Relaxed structures: Cmcm YBO3(100) on P42/mnm MgH2(110)

1 cell of YBO3(100) on 3 of MgH2(110), with [010] along [1-10]; the film is strained by +1.7% and −3.1% in the plane and +0.3% along its normal. The learned potential PET-MAD placed the film on the substrate, for up to three pairs of terminations. DFT then relaxed up to 6 Å on each side of the interface, with the rest of the substrate held and the rest of the film rigid, and the same atoms of each slab alone.

The interface (24 B, 72 H, 36 Mg, 72 O and 24 Y atoms), relaxed in r2SCAN+rVV10:
228
Lattice="0 6.3181 0 -8.9631 0 0 0 0 53.76" pbc="T T F"
H -8.951 6.309 6.545
H -5.964 6.309 6.545
H -2.976 6.309 6.545
Mg -7.459 6.31 7.642
Mg -4.472 6.31 7.642
Mg -1.484 6.31 7.642
H -7.466 1.965 7.777
H -4.478 1.965 7.777
H -1.49 1.965 7.777
H -7.466 4.335 7.756
H -4.478 4.335 7.756
H -1.491 4.335 7.756
Mg -8.959 3.152 8.004
Mg -5.971 3.152 8.004
Mg -2.983 3.152 8.004
H -5.975 6.309 9.059
H -2.987 6.309 9.059
H 0.001 6.309 9.059
H -8.962 3.158 9.846
H -5.974 3.158 9.846
H -2.986 3.158 9.846
H -7.468 1.239 11.043
H -4.481 1.239 11.043
H -1.493 1.239 11.043
H -7.468 5.068 11.049
H -4.481 5.068 11.049
H -1.493 5.068 11.049
Mg -8.961 6.312 10.975
Mg -5.973 6.312 10.975
Mg -2.986 6.312 10.975
Mg -7.469 3.153 11.082
Mg -4.482 3.153 11.082
Mg -1.494 3.153 11.082
H -5.975 3.159 12.258
H -2.988 3.159 12.258
H 0 3.159 12.258
H -5.975 0 12.951
H -2.988 0 12.951
H 0 0 12.951
Mg -7.469 0 14.184
Mg -4.482 0 14.184
Mg -1.494 0 14.184
H -7.469 1.926 14.184
H -4.482 1.926 14.184
H -1.494 1.926 14.184
Mg -5.975 3.159 14.184
Mg -2.988 3.159 14.184
Mg 0 3.159 14.184
H -7.469 4.392 14.184
H -4.482 4.392 14.184
H -1.494 4.392 14.184
H -5.975 0 15.418
H -2.988 0 15.418
H 0 0 15.418
H -5.975 3.159 16.11
H -2.988 3.159 16.11
H 0 3.159 16.11
Mg -5.975 0 17.343
Mg -2.988 0 17.343
Mg 0 0 17.343
H -7.469 1.233 17.343
H -4.482 1.233 17.343
H -1.494 1.233 17.343
Mg -7.469 3.159 17.343
Mg -4.482 3.159 17.343
Mg -1.494 3.159 17.343
H -7.469 5.085 17.343
H -4.482 5.085 17.343
H -1.494 5.085 17.343
H -5.975 3.159 18.577
H -2.988 3.159 18.577
H 0 3.159 18.577
H -5.975 0 19.269
H -2.988 0 19.269
H 0 0 19.269
Mg -5.95 3.146 20.405
Mg -0.027 3.173 20.405
H -4.478 1.921 20.481
H -1.49 1.938 20.495
Mg -2.988 3.159 20.453
H -4.486 4.38 20.496
H -1.499 4.397 20.48
Mg -7.47 0 20.614
Mg -1.516 0.013 20.612
H -7.477 1.944 20.582
H -7.462 4.374 20.579
Mg -4.459 6.305 20.612
H -2.988 6.316 21.832
H -0.014 0.014 21.903
H -5.964 6.3 21.903
H -5.898 3.092 22.27
H -2.987 3.163 22.346
H -0.08 3.235 22.27
Mg -7.47 3.157 23.209
Mg -4.515 3.131 23.494
Mg -1.462 3.192 23.496
H -7.319 1.23 23.747
H -1.52 1.276 23.763
H -4.457 5.044 23.767
H -7.623 5.087 23.763
Mg -8.928 0.24 24.079
Mg -6.01 6.085 24.071
H -4.522 1.213 24.337
H -1.456 5.111 24.356
H -8.767 3.126 24.605
H -6.173 3.192 24.606
H -2.989 3.159 24.573
Mg -2.987 0.012 24.709
O -8.585 0.9 26.149
O -6.354 5.442 26.147
O -2.123 1.03 26.326
Y -7.47 3.177 26.312
O -3.853 5.319 26.326
Y -2.987 3.175 26.587
B -0.799 1.316 26.841
B -5.176 5.03 26.841
O -0.736 2.826 27.008
O -5.237 3.521 27.006
Y -7.47 0.016 28.077
O -0.742 0.723 28.24
O -6.548 2.018 28.192
B -5.268 2.706 28.25
O -8.391 4.331 28.194
O -5.235 5.625 28.238
Y -2.988 0.015 28.255
O -3.982 2.003 28.28
B -0.708 3.642 28.251
O -1.993 4.346 28.28
O -0.722 2.833 29.483
O -5.255 3.515 29.483
B -0.727 1.335 29.607
B -5.25 5.013 29.606
O -8.444 0.989 30.223
O -1.995 1.005 30.236
Y -7.47 3.175 30.173
Y -2.988 3.174 30.195
O -3.982 5.344 30.235
O -6.495 5.359 30.224
O -6.48 2.184 31.916
O -3.975 2.207 31.922
O -2.001 4.144 31.921
O -8.46 4.163 31.917
Y -7.468 0.016 31.982
Y -2.989 0.015 31.988
B -5.226 1.84 32.542
B -0.75 4.512 32.541
O -5.227 0.358 32.67
O -0.749 5.994 32.669
B -0.744 0.496 33.911
O -8.425 1.186 33.911
O -2.029 1.179 33.91
O -5.231 2.46 33.911
Y -7.471 3.174 33.91
Y -2.987 3.174 33.911
O -0.749 3.892 33.911
O -6.517 5.165 33.912
O -3.952 5.165 33.91
B -5.233 5.854 33.911
O -5.227 0.356 35.153
O -0.75 5.994 35.153
B -5.226 1.839 35.281
B -0.75 4.512 35.281
Y -7.468 0.017 35.839
Y -2.989 0.014 35.835
O -6.48 2.183 35.906
O -3.976 2.208 35.899
O -2.001 4.143 35.9
O -8.46 4.164 35.904
O -8.46 1.004 37.589
O -2.001 0.985 37.592
O -6.48 5.343 37.587
O -3.975 5.366 37.593
Y -7.468 3.175 37.653
Y -2.989 3.174 37.658
B -0.75 1.353 38.212
B -5.226 4.999 38.213
O -0.749 2.835 38.339
O -5.227 3.517 38.341
Y -7.471 0.015 39.581
Y -2.987 0.015 39.582
O -0.749 0.733 39.582
O -6.517 2.006 39.583
O -3.952 2.006 39.581
B -5.233 2.695 39.582
B -0.744 3.655 39.582
O -8.425 4.345 39.582
O -2.029 4.338 39.581
O -5.231 5.619 39.582
O -0.75 2.835 40.824
O -5.227 3.515 40.824
B -0.75 1.353 40.952
B -5.226 4.998 40.952
Y -7.468 3.176 41.51
Y -2.989 3.173 41.506
O -8.46 1.005 41.575
O -2.001 0.984 41.571
O -6.48 5.342 41.577
O -3.976 5.367 41.571
Y -7.47 0.016 43.286
Y -2.989 0.015 43.291
O -6.479 2.197 43.274
O -3.979 2.196 43.273
O -8.462 4.151 43.274
O -1.999 4.151 43.273
B -5.229 1.856 43.898
B -0.748 4.492 43.899
O -5.23 0.352 44.022
O -0.748 5.996 44.022
B -0.747 0.523 45.217
O -8.415 1.188 45.216
O -2.045 1.188 45.219
O -6.527 5.159 45.218
O -3.934 5.16 45.216
B -5.23 5.825 45.216
O -5.228 2.431 45.291
O -0.749 3.918 45.292
Y -7.47 3.173 45.424
Y -2.988 3.175 45.426
O -5.229 0.221 46.53
O -0.748 6.128 46.529
B -5.23 1.781 46.678
B -0.748 4.57 46.678
Y -7.47 0.014 46.934
Y -2.99 0.016 46.936
O -6.516 2.041 47.238
O -3.946 2.044 47.24
O -8.427 4.303 47.239
O -2.034 4.307 47.239

The strained slab of Cmcm YBO3(100) alone (24 B, 72 O and 24 Y atoms), relaxed in r2SCAN+rVV10:
120
Lattice="0 6.3181 0 -8.9631 0 0 0 0 34.56" pbc="T T F"
O -8.426 1.148 6.792
O -2.038 1.149 6.792
O -6.519 5.201 6.792
O -3.945 5.201 6.792
Y -7.473 3.175 7.093
Y -2.991 3.175 7.093
B -0.75 1.409 7.354
B -5.232 4.94 7.353
O -0.75 2.963 7.512
O -5.232 3.387 7.512
Y -7.473 0.016 8.614
Y -2.991 0.016 8.615
O -0.751 0.755 8.742
O -5.232 5.594 8.742
O -6.528 2.001 8.813
O -3.936 2.001 8.813
B -5.232 2.669 8.813
B -0.75 3.68 8.813
O -8.417 4.348 8.814
O -2.046 4.349 8.813
O -0.751 2.838 10.01
O -5.232 3.511 10.01
B -0.751 1.329 10.132
B -5.231 5.02 10.132
Y -7.473 3.175 10.736
Y -2.991 3.175 10.733
O -8.461 0.993 10.754
O -2.004 0.992 10.754
O -6.484 5.356 10.754
O -3.979 5.357 10.754
O -6.482 2.184 12.45
Y -7.471 0.017 12.516
Y -2.991 0.015 12.521
O -3.978 2.207 12.456
O -2.004 4.144 12.455
O -8.462 4.164 12.451
B -5.228 1.841 13.076
B -0.752 4.512 13.075
O -5.23 0.358 13.204
O -0.751 5.994 13.202
B -0.746 0.497 14.444
O -8.427 1.186 14.445
O -2.031 1.18 14.444
O -5.233 2.46 14.445
Y -7.473 3.175 14.443
Y -2.99 3.174 14.445
O -0.751 3.893 14.444
O -6.52 5.165 14.445
O -3.955 5.165 14.444
B -5.236 5.854 14.444
O -5.229 0.356 15.687
O -0.752 5.995 15.687
B -5.228 1.839 15.814
B -0.753 4.512 15.814
Y -7.471 0.017 16.373
Y -2.992 0.014 16.369
O -6.483 2.184 16.439
O -3.978 2.208 16.433
O -2.004 4.143 16.434
O -8.462 4.164 16.437
O -8.462 1.005 18.122
O -2.004 0.985 18.126
O -6.482 5.344 18.121
O -3.978 5.366 18.127
Y -7.471 3.175 18.187
Y -2.991 3.174 18.192
B -0.752 1.353 18.746
B -5.228 5 18.747
O -0.751 2.835 18.873
O -5.23 3.517 18.875
Y -7.473 0.016 20.114
Y -2.99 0.015 20.116
O -0.751 0.734 20.116
O -6.52 2.006 20.116
O -3.955 2.006 20.115
B -5.236 2.695 20.116
B -0.746 3.656 20.115
O -8.427 4.345 20.116
O -2.031 4.339 20.115
O -5.233 5.619 20.116
O -0.752 2.836 21.358
O -5.229 3.515 21.358
B -0.753 1.353 21.485
B -5.228 4.998 21.485
Y -7.471 3.176 22.044
Y -2.992 3.173 22.04
O -8.462 1.005 22.108
O -2.004 0.984 22.105
O -6.483 5.343 22.11
O -3.978 5.367 22.104
Y -7.472 0.016 23.819
Y -2.991 0.015 23.824
O -6.481 2.197 23.808
O -3.982 2.196 23.806
O -8.465 4.151 23.808
O -2.001 4.151 23.807
B -5.231 1.857 24.432
B -0.751 4.492 24.432
O -5.233 0.352 24.556
O -0.751 5.997 24.555
O -8.418 1.189 25.75
O -3.936 5.16 25.749
B -5.232 5.826 25.75
B -0.75 0.523 25.75
O -2.047 1.189 25.753
O -5.231 2.431 25.824
O -0.751 3.918 25.825
O -6.529 5.16 25.751
Y -7.472 3.174 25.958
Y -2.991 3.176 25.959
O -5.231 0.221 27.064
O -0.75 6.128 27.063
B -5.232 1.781 27.212
B -0.751 4.57 27.212
Y -7.473 0.015 27.468
Y -2.993 0.017 27.469
O -6.519 2.041 27.771
O -3.948 2.044 27.773
O -8.429 4.303 27.773
O -2.037 4.308 27.773
